Relaxed structures from a DFT study of these cases:
- a 2-atom In cluster on bare AlN(10-10)
- a single In adatom on bare AlN(10-10)
- a 3-atom In cluster on bare AlN(10-10)
- a 4-atom In cluster on bare AlN(10-10)

They can include metastable forms and reference structures, such as a clean host or a free molecule. Learned potentials proposed many of the starting structures, and made any amorphous part.

A slab (Al48In3N48, net moment 1 μB), relaxed in rev-vdW-DF2 with the first 48 atoms held:
99
Lattice="10.556 0 0 -4.6852 8.7729 0 0 0 27.4" pbc="T T F"
N 8.3 0.931 2
N 0.482 2.393 2
N 3.22 3.856 2
N 5.958 5.318 2
N -1.861 6.78 2
N 0.877 8.242 2
Al 1.306 0.851 2.201
Al 4.044 2.313 2.201
Al 6.782 3.775 2.201
Al -1.037 5.237 2.201
Al 1.701 6.699 2.201
Al 4.439 8.161 2.201
Al 6.656 0.716 2.763
N 3.024 0.928 2.84
Al -1.162 2.178 2.763
N 5.762 2.39 2.84
Al 1.576 3.64 2.763
N -2.057 3.853 2.84
Al 4.313 5.102 2.763
N 0.681 5.315 2.84
Al -3.505 6.564 2.763
N 3.419 6.777 2.84
Al -0.767 8.026 2.763
N -4.399 8.239 2.84
N 6.92 0.221 4.64
N -0.898 1.683 4.64
N 1.84 3.146 4.64
N 4.577 4.608 4.64
N -3.241 6.07 4.64
N -0.503 7.532 4.64
Al -0.01 0.019 4.68
Al 2.728 1.482 4.68
Al 5.466 2.944 4.68
Al -2.352 4.406 4.68
Al 0.386 5.868 4.68
Al 3.124 7.33 4.68
Al 5.277 0.003 5.512
N 1.644 0.218 5.535
Al 8.015 1.465 5.512
N 4.381 1.681 5.535
Al 0.197 2.927 5.512
N 7.119 3.143 5.535
Al 2.935 4.389 5.512
N -0.699 4.605 5.535
Al 5.672 5.852 5.512
N 2.039 6.067 5.535
Al -2.146 7.314 5.512
N 4.776 7.529 5.535
N 8.288 0.953 7.336
Al 4.099 2.2 7.346
N 0.477 2.417 7.343
N 3.208 3.875 7.323
N 5.951 5.338 7.327
Al 1.757 6.583 7.344
N -1.875 6.805 7.343
N 0.862 8.258 7.325
Al 1.368 0.73 7.366
Al 6.848 3.661 7.355
Al -0.977 5.123 7.362
Al 4.506 8.049 7.353
Al 6.627 0.737 8.206
Al -1.176 2.209 8.21
N 5.745 2.407 8.225
Al 1.575 3.676 8.223
Al 4.299 5.129 8.202
N 0.673 5.343 8.249
Al 7.027 6.588 8.226
N 3.403 6.798 8.217
Al -0.776 8.063 8.222
N 3.015 0.962 8.254
N -2.071 3.879 8.259
N 6.138 8.263 8.265
N 6.917 0.193 10.031
N 4.586 4.584 9.994
Al 3.155 7.302 10.038
N -0.488 7.529 10.049
Al 2.74 1.447 10.112
N -0.881 1.658 10.069
Al 5.488 2.919 10.056
N 1.87 3.142 10.068
Al 0.391 5.842 10.1
N 7.318 6.048 10.072
Al -2.336 4.376 10.15
Al 5.877 8.742 10.155
Al 7.944 1.564 10.695
Al 0.152 3.043 10.72
Al -2.197 7.421 10.723
Al 5.256 0.039 10.948
N 1.659 0.208 10.932
N 4.401 1.677 10.936
N 7.106 3.116 10.911
Al 2.942 4.457 10.889
N -0.68 4.598 10.925
Al 5.628 5.881 10.852
N 2.056 6.072 10.912
N 4.755 7.486 10.922
In 1.799 7.238 12.954
In 4.311 2.518 13.097
In 4.372 5.905 13.369

A slab (Al48In3N48, net moment 1 μB), relaxed in PBEsol with the first 48 atoms held:
99
Lattice="10.556 0 0 -4.6852 8.7729 0 0 0 27.4" pbc="T T F"
N 8.3 0.931 2
N 0.482 2.393 2
N 3.22 3.856 2
N 5.958 5.318 2
N -1.861 6.78 2
N 0.877 8.242 2
Al 1.306 0.851 2.201
Al 4.044 2.313 2.201
Al 6.782 3.775 2.201
Al -1.037 5.237 2.201
Al 1.701 6.699 2.201
Al 4.439 8.161 2.201
Al 6.656 0.716 2.763
N 3.024 0.928 2.84
Al -1.162 2.178 2.763
N 5.762 2.39 2.84
Al 1.576 3.64 2.763
N -2.057 3.853 2.84
Al 4.313 5.102 2.763
N 0.681 5.315 2.84
Al -3.505 6.564 2.763
N 3.419 6.777 2.84
Al -0.767 8.026 2.763
N -4.399 8.239 2.84
N 6.92 0.221 4.64
N -0.898 1.683 4.64
N 1.84 3.146 4.64
N 4.577 4.608 4.64
N -3.241 6.07 4.64
N -0.503 7.532 4.64
Al -0.01 0.019 4.68
Al 2.728 1.482 4.68
Al 5.466 2.944 4.68
Al -2.352 4.406 4.68
Al 0.386 5.868 4.68
Al 3.124 7.33 4.68
Al 5.277 0.003 5.512
N 1.644 0.218 5.535
Al 8.015 1.465 5.512
N 4.381 1.681 5.535
Al 0.197 2.927 5.512
N 7.119 3.143 5.535
Al 2.935 4.389 5.512
N -0.699 4.605 5.535
Al 5.672 5.852 5.512
N 2.039 6.067 5.535
Al -2.146 7.314 5.512
N 4.776 7.529 5.535
N 8.29 0.952 7.324
N 0.479 2.414 7.322
Al 6.838 3.663 7.341
N 3.214 3.884 7.33
Al -0.979 5.126 7.343
N 5.946 5.336 7.323
N -1.883 6.797 7.334
N 0.863 8.259 7.333
Al 1.373 0.732 7.352
Al 4.109 2.205 7.353
Al 1.763 6.579 7.352
Al 4.499 8.043 7.351
Al 6.645 0.744 8.193
N 3.019 0.957 8.233
Al -1.165 2.202 8.185
N 5.762 2.418 8.242
Al 1.563 3.669 8.198
N 8.487 3.869 8.223
Al 4.305 5.149 8.215
N 0.657 5.335 8.237
Al 7.01 6.594 8.216
N 3.395 6.808 8.231
Al -0.792 8.056 8.192
N -4.415 8.267 8.221
N 6.931 0.202 10.039
N -0.879 1.662 10
N 1.865 3.128 10.026
Al -2.338 4.385 10.032
N 4.598 4.603 10.027
N 7.309 6.039 10.045
N -0.499 7.498 10.047
Al 2.759 1.455 10.107
Al 5.467 2.925 10.092
Al 0.42 5.834 10.089
Al 3.153 7.286 10.111
Al 5.868 8.738 10.093
Al 5.212 0.118 10.674
Al 8.003 1.529 10.714
Al 2.891 4.504 10.689
Al -2.237 7.437 10.673
Al 0.204 2.928 10.799
N 1.641 0.225 10.871
N 4.403 1.675 10.905
N 7.154 3.119 10.926
N -0.689 4.557 10.875
N 2.039 6.048 10.901
N 4.768 7.539 10.891
Al 5.601 5.937 10.963
In 6.729 4.325 12.904
In -0.8 4.078 13.101
In 8.204 3.352 15.443

A slab (Al48In3N48, net moment 1 μB), relaxed in rev-vdW-DF2 with the first 48 atoms held:
99
Lattice="10.556 0 0 -4.6852 8.7729 0 0 0 27.4" pbc="T T F"
N 8.3 0.931 2
N 0.482 2.393 2
N 3.22 3.856 2
N 5.958 5.318 2
N -1.861 6.78 2
N 0.877 8.242 2
Al 1.306 0.851 2.201
Al 4.044 2.313 2.201
Al 6.782 3.775 2.201
Al -1.037 5.237 2.201
Al 1.701 6.699 2.201
Al 4.439 8.161 2.201
Al 6.656 0.716 2.763
N 3.024 0.928 2.84
Al -1.162 2.178 2.763
N 5.762 2.39 2.84
Al 1.576 3.64 2.763
N -2.057 3.853 2.84
Al 4.313 5.102 2.763
N 0.681 5.315 2.84
Al -3.505 6.564 2.763
N 3.419 6.777 2.84
Al -0.767 8.026 2.763
N -4.399 8.239 2.84
N 6.92 0.221 4.64
N -0.898 1.683 4.64
N 1.84 3.146 4.64
N 4.577 4.608 4.64
N -3.241 6.07 4.64
N -0.503 7.532 4.64
Al -0.01 0.019 4.68
Al 2.728 1.482 4.68
Al 5.466 2.944 4.68
Al -2.352 4.406 4.68
Al 0.386 5.868 4.68
Al 3.124 7.33 4.68
Al 5.277 0.003 5.512
N 1.644 0.218 5.535
Al 8.015 1.465 5.512
N 4.381 1.681 5.535
Al 0.197 2.927 5.512
N 7.119 3.143 5.535
Al 2.935 4.389 5.512
N -0.699 4.605 5.535
Al 5.672 5.852 5.512
N 2.039 6.067 5.535
Al -2.146 7.314 5.512
N 4.776 7.529 5.535
N 8.288 0.951 7.324
N 0.476 2.415 7.327
Al 6.835 3.658 7.344
N 3.205 3.88 7.345
N 5.941 5.333 7.325
N -1.872 6.802 7.335
Al 4.493 8.048 7.346
N 0.873 8.267 7.346
Al 1.373 0.739 7.352
Al 4.102 2.198 7.365
Al -0.969 5.126 7.351
Al 1.764 6.58 7.368
Al 6.657 0.753 8.228
Al -1.178 2.207 8.198
Al 1.55 3.666 8.226
N 8.482 3.875 8.212
Al 4.302 5.142 8.223
Al 7.022 6.586 8.201
Al -0.782 8.06 8.21
N 6.142 8.258 8.217
N 3.006 0.955 8.267
N 5.753 2.419 8.252
N 0.661 5.342 8.266
N 3.409 6.814 8.259
N -0.888 1.664 9.99
Al -2.322 4.38 10.032
N 7.314 6.043 10.021
Al -4.677 8.768 10.039
N 6.953 0.224 10.08
Al 5.469 2.918 10.103
N 1.84 3.123 10.074
N 4.59 4.604 10.052
Al 3.138 7.302 10.126
N -0.489 7.511 10.07
Al 2.739 1.452 10.159
Al 0.402 5.823 10.153
Al 5.232 0.121 10.724
Al 2.879 4.499 10.723
Al -2.219 7.41 10.696
N 1.618 0.188 10.925
Al 8.028 1.542 10.897
N 4.396 1.675 10.93
Al 0.147 2.966 10.852
N 7.134 3.155 10.912
N -0.725 4.571 10.916
Al 5.654 5.891 10.937
N 2.052 6.059 10.934
N 4.804 7.53 10.929
In 6.9 4.333 12.954
In 5.075 8.363 13.098
In -1.096 2.97 13.366

A slab (Al48In4N48), relaxed in r2SCAN+rVV10 with the first 48 atoms held:
100
Lattice="10.556 0 0 -4.6852 8.7729 0 0 0 27.4" pbc="T T F"
N 8.3 0.931 2
N 0.482 2.393 2
N 3.22 3.856 2
N 5.958 5.318 2
N -1.861 6.78 2
N 0.877 8.242 2
Al 1.306 0.851 2.201
Al 4.044 2.313 2.201
Al 6.782 3.775 2.201
Al -1.037 5.237 2.201
Al 1.701 6.699 2.201
Al 4.439 8.161 2.201
Al 6.656 0.716 2.763
N 3.024 0.928 2.84
Al -1.162 2.178 2.763
N 5.762 2.39 2.84
Al 1.576 3.64 2.763
N -2.057 3.853 2.84
Al 4.313 5.102 2.763
N 0.681 5.315 2.84
Al -3.505 6.564 2.763
N 3.419 6.777 2.84
Al -0.767 8.026 2.763
N -4.399 8.239 2.84
N 6.92 0.221 4.64
N -0.898 1.683 4.64
N 1.84 3.146 4.64
N 4.577 4.608 4.64
N -3.241 6.07 4.64
N -0.503 7.532 4.64
Al -0.01 0.019 4.68
Al 2.728 1.482 4.68
Al 5.466 2.944 4.68
Al -2.352 4.406 4.68
Al 0.386 5.868 4.68
Al 3.124 7.33 4.68
Al 5.277 0.003 5.512
N 1.644 0.218 5.535
Al 8.015 1.465 5.512
N 4.381 1.681 5.535
Al 0.197 2.927 5.512
N 7.119 3.143 5.535
Al 2.935 4.389 5.512
N -0.699 4.605 5.535
Al 5.672 5.852 5.512
N 2.039 6.067 5.535
Al -2.146 7.314 5.512
N 4.776 7.529 5.535
Al 1.36 0.736 7.336
N 8.287 0.957 7.34
Al 4.108 2.205 7.336
N 0.47 2.41 7.315
N 3.212 3.875 7.315
Al -0.988 5.123 7.326
N 5.944 5.343 7.339
Al 1.768 6.596 7.326
N -1.873 6.801 7.323
N 0.866 8.264 7.322
Al 6.832 3.658 7.351
Al 4.508 8.054 7.35
Al 6.622 0.752 8.202
N 3.015 0.946 8.184
Al -1.159 2.208 8.21
Al 1.56 3.67 8.178
N 8.487 3.871 8.211
Al 4.288 5.117 8.21
N 0.669 5.336 8.167
Al -3.517 6.611 8.203
N 3.411 6.797 8.209
Al -0.782 8.054 8.204
N 5.732 2.42 8.25
N -4.408 8.279 8.251
N 6.922 0.213 10.022
Al 2.746 1.45 9.98
N 1.852 3.125 9.958
Al 8.191 4.371 10.036
Al 0.394 5.851 9.954
N -3.236 6.062 10.025
Al 3.159 7.323 10.031
N -0.493 7.511 10.012
N -0.863 1.673 10.062
Al 5.466 2.897 10.139
N 4.567 4.574 10.062
Al -4.657 8.766 10.138
Al 7.965 1.575 10.679
Al 5.608 5.954 10.683
N -0.684 4.602 10.793
N 2.032 6.054 10.786
Al 5.253 0.033 10.876
N 1.711 0.22 10.912
N 4.343 1.622 10.914
Al 0.208 2.99 10.855
N 7.135 3.129 10.879
Al 2.877 4.42 10.854
Al -2.159 7.353 10.877
N 4.776 7.508 10.878
In 2.901 1.144 12.917
In -1.14 5.417 12.892
In 1.642 6.874 12.889
In 1.444 3.89 13.242

A slab (Al48In4N48), relaxed in r2SCAN+rVV10 with the first 48 atoms held:
100
Lattice="10.556 0 0 -4.6852 8.7729 0 0 0 27.4" pbc="T T F"
N 8.3 0.931 2
N 0.482 2.393 2
N 3.22 3.856 2
N 5.958 5.318 2
N -1.861 6.78 2
N 0.877 8.242 2
Al 1.306 0.851 2.201
Al 4.044 2.313 2.201
Al 6.782 3.775 2.201
Al -1.037 5.237 2.201
Al 1.701 6.699 2.201
Al 4.439 8.161 2.201
Al 6.656 0.716 2.763
N 3.024 0.928 2.84
Al -1.162 2.178 2.763
N 5.762 2.39 2.84
Al 1.576 3.64 2.763
N -2.057 3.853 2.84
Al 4.313 5.102 2.763
N 0.681 5.315 2.84
Al -3.505 6.564 2.763
N 3.419 6.777 2.84
Al -0.767 8.026 2.763
N -4.399 8.239 2.84
N 6.92 0.221 4.64
N -0.898 1.683 4.64
N 1.84 3.146 4.64
N 4.577 4.608 4.64
N -3.241 6.07 4.64
N -0.503 7.532 4.64
Al -0.01 0.019 4.68
Al 2.728 1.482 4.68
Al 5.466 2.944 4.68
Al -2.352 4.406 4.68
Al 0.386 5.868 4.68
Al 3.124 7.33 4.68
Al 5.277 0.003 5.512
N 1.644 0.218 5.535
Al 8.015 1.465 5.512
N 4.381 1.681 5.535
Al 0.197 2.927 5.512
N 7.119 3.143 5.535
Al 2.935 4.389 5.512
N -0.699 4.605 5.535
Al 5.672 5.852 5.512
N 2.039 6.067 5.535
Al -2.146 7.314 5.512
N 4.776 7.529 5.535
Al 1.369 0.742 7.336
N 8.294 0.95 7.327
Al 4.103 2.204 7.335
N 0.483 2.423 7.33
Al 6.835 3.67 7.336
N 3.218 3.878 7.323
Al -0.977 5.119 7.348
N 5.938 5.339 7.317
Al 1.764 6.581 7.347
N -1.879 6.791 7.317
Al 4.504 8.043 7.346
N 0.86 8.258 7.327
Al 6.641 0.733 8.175
N 3.018 0.947 8.212
Al -1.169 2.212 8.176
N 5.753 2.405 8.222
Al 1.579 3.695 8.207
N 8.474 3.861 8.223
Al 4.289 5.146 8.215
N 0.663 5.342 8.216
Al 7.024 6.595 8.187
N 3.403 6.814 8.216
Al -0.795 8.036 8.19
N -4.404 8.277 8.219
N 6.924 0.203 10.023
Al 2.729 1.459 10.022
N -0.876 1.674 10.032
Al 5.462 2.933 10.031
N 1.873 3.138 10.028
N 4.595 4.605 10.014
N 7.304 6.035 9.978
N -0.51 7.494 10.017
Al -2.338 4.388 10.067
Al 0.426 5.827 10.095
Al 3.145 7.274 10.094
Al 5.875 8.753 10.07
Al 5.226 0.049 10.685
Al 7.97 1.55 10.667
Al 0.159 3.065 10.666
N 1.681 0.182 10.85
N -0.706 4.59 10.847
Al 5.621 5.971 10.799
Al -2.187 7.289 10.807
N 4.39 1.636 10.855
N 7.111 3.111 10.92
Al 2.928 4.475 10.946
N 2.051 6.051 10.858
N 4.783 7.545 10.854
In 3.813 2.603 12.946
In 6.309 4.176 12.913
In 2.212 0.002 13.097
In 3.671 1.091 15.494

A slab (Al48In4N48), relaxed in r2SCAN+rVV10 with the first 48 atoms held:
100
Lattice="10.556 0 0 -4.6852 8.7729 0 0 0 27.4" pbc="T T F"
N 8.3 0.931 2
N 0.482 2.393 2
N 3.22 3.856 2
N 5.958 5.318 2
N -1.861 6.78 2
N 0.877 8.242 2
Al 1.306 0.851 2.201
Al 4.044 2.313 2.201
Al 6.782 3.775 2.201
Al -1.037 5.237 2.201
Al 1.701 6.699 2.201
Al 4.439 8.161 2.201
Al 6.656 0.716 2.763
N 3.024 0.928 2.84
Al -1.162 2.178 2.763
N 5.762 2.39 2.84
Al 1.576 3.64 2.763
N -2.057 3.853 2.84
Al 4.313 5.102 2.763
N 0.681 5.315 2.84
Al -3.505 6.564 2.763
N 3.419 6.777 2.84
Al -0.767 8.026 2.763
N -4.399 8.239 2.84
N 6.92 0.221 4.64
N -0.898 1.683 4.64
N 1.84 3.146 4.64
N 4.577 4.608 4.64
N -3.241 6.07 4.64
N -0.503 7.532 4.64
Al -0.01 0.019 4.68
Al 2.728 1.482 4.68
Al 5.466 2.944 4.68
Al -2.352 4.406 4.68
Al 0.386 5.868 4.68
Al 3.124 7.33 4.68
Al 5.277 0.003 5.512
N 1.644 0.218 5.535
Al 8.015 1.465 5.512
N 4.381 1.681 5.535
Al 0.197 2.927 5.512
N 7.119 3.143 5.535
Al 2.935 4.389 5.512
N -0.699 4.605 5.535
Al 5.672 5.852 5.512
N 2.039 6.067 5.535
Al -2.146 7.314 5.512
N 4.776 7.529 5.535
Al 1.36 0.737 7.336
N 8.288 0.956 7.336
Al 4.108 2.204 7.337
N 0.47 2.41 7.314
N 3.213 3.874 7.314
Al -0.988 5.124 7.326
N 5.943 5.341 7.336
Al 1.768 6.595 7.326
N -1.873 6.801 7.323
N 0.867 8.264 7.323
Al 6.833 3.658 7.351
Al 4.508 8.054 7.351
Al 6.624 0.755 8.198
N 3.015 0.944 8.188
Al -1.16 2.207 8.208
Al 1.559 3.67 8.174
N -2.068 3.87 8.211
Al 4.288 5.116 8.209
N 0.669 5.338 8.171
Al -3.52 6.612 8.198
N 3.41 6.796 8.21
Al -0.782 8.054 8.205
N 5.731 2.421 8.253
N -4.407 8.282 8.252
N 6.926 0.216 10.015
Al 2.746 1.448 9.983
N 1.851 3.124 9.951
Al 8.192 4.373 10.032
Al 0.393 5.854 9.958
N 7.316 6.062 10.015
Al 3.158 7.321 10.031
N -0.494 7.516 10.022
N -0.864 1.677 10.062
Al 5.465 2.902 10.142
N 4.564 4.575 10.061
Al -4.66 8.77 10.142
Al 7.966 1.577 10.68
Al 5.606 5.955 10.68
N -0.684 4.604 10.794
N 2.031 6.054 10.793
Al 5.261 0.043 10.871
N 1.71 0.221 10.923
N 4.342 1.627 10.923
Al 0.211 2.994 10.852
N 7.137 3.133 10.879
Al 2.872 4.415 10.852
Al -2.169 7.349 10.872
N 4.775 7.509 10.879
In 2.873 1.2 12.935
In -1.186 5.421 12.877
In 1.64 6.924 12.878
In 1.403 3.96 13.267

A slab (Al48In4N48), relaxed in r2SCAN+rVV10 with the first 48 atoms held:
100
Lattice="10.556 0 0 -4.6852 8.7729 0 0 0 27.4" pbc="T T F"
N 8.3 0.931 2
N 0.482 2.393 2
N 3.22 3.856 2
N 5.958 5.318 2
N -1.861 6.78 2
N 0.877 8.242 2
Al 1.306 0.851 2.201
Al 4.044 2.313 2.201
Al 6.782 3.775 2.201
Al -1.037 5.237 2.201
Al 1.701 6.699 2.201
Al 4.439 8.161 2.201
Al 6.656 0.716 2.763
N 3.024 0.928 2.84
Al -1.162 2.178 2.763
N 5.762 2.39 2.84
Al 1.576 3.64 2.763
N -2.057 3.853 2.84
Al 4.313 5.102 2.763
N 0.681 5.315 2.84
Al -3.505 6.564 2.763
N 3.419 6.777 2.84
Al -0.767 8.026 2.763
N -4.399 8.239 2.84
N 6.92 0.221 4.64
N -0.898 1.683 4.64
N 1.84 3.146 4.64
N 4.577 4.608 4.64
N -3.241 6.07 4.64
N -0.503 7.532 4.64
Al -0.01 0.019 4.68
Al 2.728 1.482 4.68
Al 5.466 2.944 4.68
Al -2.352 4.406 4.68
Al 0.386 5.868 4.68
Al 3.124 7.33 4.68
Al 5.277 0.003 5.512
N 1.644 0.218 5.535
Al 8.015 1.465 5.512
N 4.381 1.681 5.535
Al 0.197 2.927 5.512
N 7.119 3.143 5.535
Al 2.935 4.389 5.512
N -0.699 4.605 5.535
Al 5.672 5.852 5.512
N 2.039 6.067 5.535
Al -2.146 7.314 5.512
N 4.776 7.529 5.535
N 8.293 0.951 7.312
Al 4.096 2.196 7.335
N 0.461 2.409 7.342
Al 6.847 3.665 7.332
N 3.207 3.875 7.329
Al -0.974 5.124 7.346
N 5.953 5.338 7.316
Al 1.758 6.584 7.34
N -1.871 6.805 7.326
Al 4.502 8.057 7.333
N 0.868 8.261 7.319
Al 1.366 0.737 7.354
Al 6.651 0.75 8.184
N 3.015 0.957 8.241
Al 9.354 2.192 8.224
N 5.746 2.411 8.186
Al 1.554 3.669 8.189
N 8.486 3.871 8.21
Al 4.311 5.139 8.185
N 0.672 5.339 8.232
Al 7.024 6.601 8.192
N 3.417 6.797 8.193
Al -0.774 8.06 8.194
N 6.132 8.271 8.233
N 6.954 0.214 9.963
Al 5.474 2.91 9.988
Al -2.329 4.39 10.041
N 4.592 4.588 10.01
N -3.229 6.062 9.991
Al 3.137 7.311 10.004
N -0.488 7.513 10.027
Al 0.004 0.002 10.089
Al 2.746 1.437 10.109
N 9.62 1.654 10.076
N 1.851 3.122 10.053
Al 0.397 5.838 10.108
Al 0.114 3.029 10.682
Al 2.88 4.524 10.651
Al -2.204 7.415 10.673
Al 5.307 0.024 10.765
N 7.095 3.154 10.818
N 1.649 0.194 10.883
N 4.433 1.645 10.867
N -0.703 4.585 10.864
Al 5.686 5.879 10.888
N 2.066 6.084 10.859
N 4.781 7.485 10.866
Al 7.92 1.506 10.975
In 6.407 4.02 12.841
In 4.117 7.766 12.996
In 5.17 1.403 13.137
In 7.668 1.374 14.576

A slab (Al48In4N48), relaxed in PBEsol with the first 48 atoms held:
100
Lattice="10.556 0 0 -4.6852 8.7729 0 0 0 27.4" pbc="T T F"
N 8.3 0.931 2
N 0.482 2.393 2
N 3.22 3.856 2
N 5.958 5.318 2
N -1.861 6.78 2
N 0.877 8.242 2
Al 1.306 0.851 2.201
Al 4.044 2.313 2.201
Al 6.782 3.775 2.201
Al -1.037 5.237 2.201
Al 1.701 6.699 2.201
Al 4.439 8.161 2.201
Al 6.656 0.716 2.763
N 3.024 0.928 2.84
Al -1.162 2.178 2.763
N 5.762 2.39 2.84
Al 1.576 3.64 2.763
N -2.057 3.853 2.84
Al 4.313 5.102 2.763
N 0.681 5.315 2.84
Al -3.505 6.564 2.763
N 3.419 6.777 2.84
Al -0.767 8.026 2.763
N -4.399 8.239 2.84
N 6.92 0.221 4.64
N -0.898 1.683 4.64
N 1.84 3.146 4.64
N 4.577 4.608 4.64
N -3.241 6.07 4.64
N -0.503 7.532 4.64
Al -0.01 0.019 4.68
Al 2.728 1.482 4.68
Al 5.466 2.944 4.68
Al -2.352 4.406 4.68
Al 0.386 5.868 4.68
Al 3.124 7.33 4.68
Al 5.277 0.003 5.512
N 1.644 0.218 5.535
Al 8.015 1.465 5.512
N 4.381 1.681 5.535
Al 0.197 2.927 5.512
N 7.119 3.143 5.535
Al 2.935 4.389 5.512
N -0.699 4.605 5.535
Al 5.672 5.852 5.512
N 2.039 6.067 5.535
Al -2.146 7.314 5.512
N 4.776 7.529 5.535
Al 1.361 0.736 7.342
N 8.287 0.958 7.341
Al 4.109 2.204 7.342
N 0.47 2.41 7.318
N 3.212 3.875 7.318
Al -0.988 5.123 7.333
N 5.943 5.343 7.341
Al 1.769 6.595 7.332
N -1.873 6.802 7.328
N 0.866 8.265 7.328
Al 6.833 3.657 7.357
Al 4.508 8.053 7.357
Al 6.625 0.752 8.211
N 3.015 0.945 8.199
Al -1.159 2.205 8.221
Al 1.56 3.668 8.186
N -2.068 3.871 8.224
Al 4.289 5.114 8.221
N 0.669 5.338 8.183
Al -3.518 6.611 8.211
N 3.41 6.797 8.224
Al -0.781 8.052 8.218
N 5.731 2.422 8.266
N -4.409 8.282 8.266
N 6.921 0.215 10.032
Al 2.748 1.445 9.999
N 1.851 3.124 9.966
Al 8.193 4.371 10.049
Al 0.394 5.851 9.974
N -3.236 6.065 10.032
Al 3.158 7.32 10.048
N -0.494 7.515 10.037
N -0.864 1.676 10.075
N 4.565 4.575 10.075
Al 5.468 2.9 10.155
Al -4.659 8.767 10.155
Al 7.964 1.579 10.696
Al 5.606 5.957 10.696
N -0.683 4.602 10.82
N 2.033 6.052 10.82
Al 5.256 0.042 10.898
Al 0.213 2.987 10.875
N 7.134 3.139 10.913
Al 2.875 4.409 10.875
Al -2.166 7.352 10.899
N 4.771 7.515 10.913
N 1.704 0.227 10.951
N 4.341 1.635 10.951
In -1.181 5.425 12.899
In 1.632 6.923 12.9
In 2.873 1.202 12.954
In 1.403 3.963 13.287

A slab (Al48In4N48), relaxed in rev-vdW-DF2 with the first 48 atoms held:
100
Lattice="10.556 0 0 -4.6852 8.7729 0 0 0 27.4" pbc="T T F"
N 8.3 0.931 2
N 0.482 2.393 2
N 3.22 3.856 2
N 5.958 5.318 2
N -1.861 6.78 2
N 0.877 8.242 2
Al 1.306 0.851 2.201
Al 4.044 2.313 2.201
Al 6.782 3.775 2.201
Al -1.037 5.237 2.201
Al 1.701 6.699 2.201
Al 4.439 8.161 2.201
Al 6.656 0.716 2.763
N 3.024 0.928 2.84
Al -1.162 2.178 2.763
N 5.762 2.39 2.84
Al 1.576 3.64 2.763
N -2.057 3.853 2.84
Al 4.313 5.102 2.763
N 0.681 5.315 2.84
Al -3.505 6.564 2.763
N 3.419 6.777 2.84
Al -0.767 8.026 2.763
N -4.399 8.239 2.84
N 6.92 0.221 4.64
N -0.898 1.683 4.64
N 1.84 3.146 4.64
N 4.577 4.608 4.64
N -3.241 6.07 4.64
N -0.503 7.532 4.64
Al -0.01 0.019 4.68
Al 2.728 1.482 4.68
Al 5.466 2.944 4.68
Al -2.352 4.406 4.68
Al 0.386 5.868 4.68
Al 3.124 7.33 4.68
Al 5.277 0.003 5.512
N 1.644 0.218 5.535
Al 8.015 1.465 5.512
N 4.381 1.681 5.535
Al 0.197 2.927 5.512
N 7.119 3.143 5.535
Al 2.935 4.389 5.512
N -0.699 4.605 5.535
Al 5.672 5.852 5.512
N 2.039 6.067 5.535
Al -2.146 7.314 5.512
N 4.776 7.529 5.535
Al 1.362 0.734 7.35
N 8.289 0.956 7.345
Al 4.109 2.201 7.35
N 0.471 2.41 7.325
N 3.212 3.875 7.325
Al -0.985 5.122 7.341
N 5.943 5.341 7.344
Al 1.768 6.592 7.341
N -1.873 6.802 7.333
N 0.865 8.264 7.333
Al 6.835 3.656 7.363
Al 4.508 8.05 7.363
Al 6.628 0.751 8.22
N 3.015 0.945 8.216
Al -1.159 2.202 8.231
Al 1.561 3.667 8.201
N -2.066 3.87 8.237
Al 4.292 5.113 8.231
N 0.669 5.338 8.203
Al -3.518 6.607 8.22
N 3.41 6.794 8.237
Al -0.78 8.05 8.23
N 5.734 2.421 8.275
N -4.409 8.279 8.275
N 6.927 0.213 10.045
Al 2.748 1.445 10.026
N 1.851 3.125 9.992
Al 0.396 5.848 10.005
N 7.318 6.059 10.045
N -0.865 1.674 10.09
Al 8.198 4.368 10.068
N 4.566 4.575 10.09
Al 3.158 7.314 10.068
N -0.493 7.514 10.058
Al 5.468 2.9 10.171
Al -4.66 8.766 10.171
Al 7.967 1.572 10.731
Al 5.61 5.95 10.731
Al 5.261 0.044 10.911
Al 0.21 2.985 10.899
N 7.136 3.135 10.933
Al 2.879 4.41 10.899
N -0.685 4.602 10.856
N 2.033 6.053 10.856
Al -2.171 7.35 10.912
N 4.773 7.511 10.932
N 1.702 0.223 10.964
N 4.345 1.634 10.964
In 2.893 1.167 13.036
In -1.239 5.424 12.974
In 1.657 6.971 12.974
In 1.397 3.974 13.345
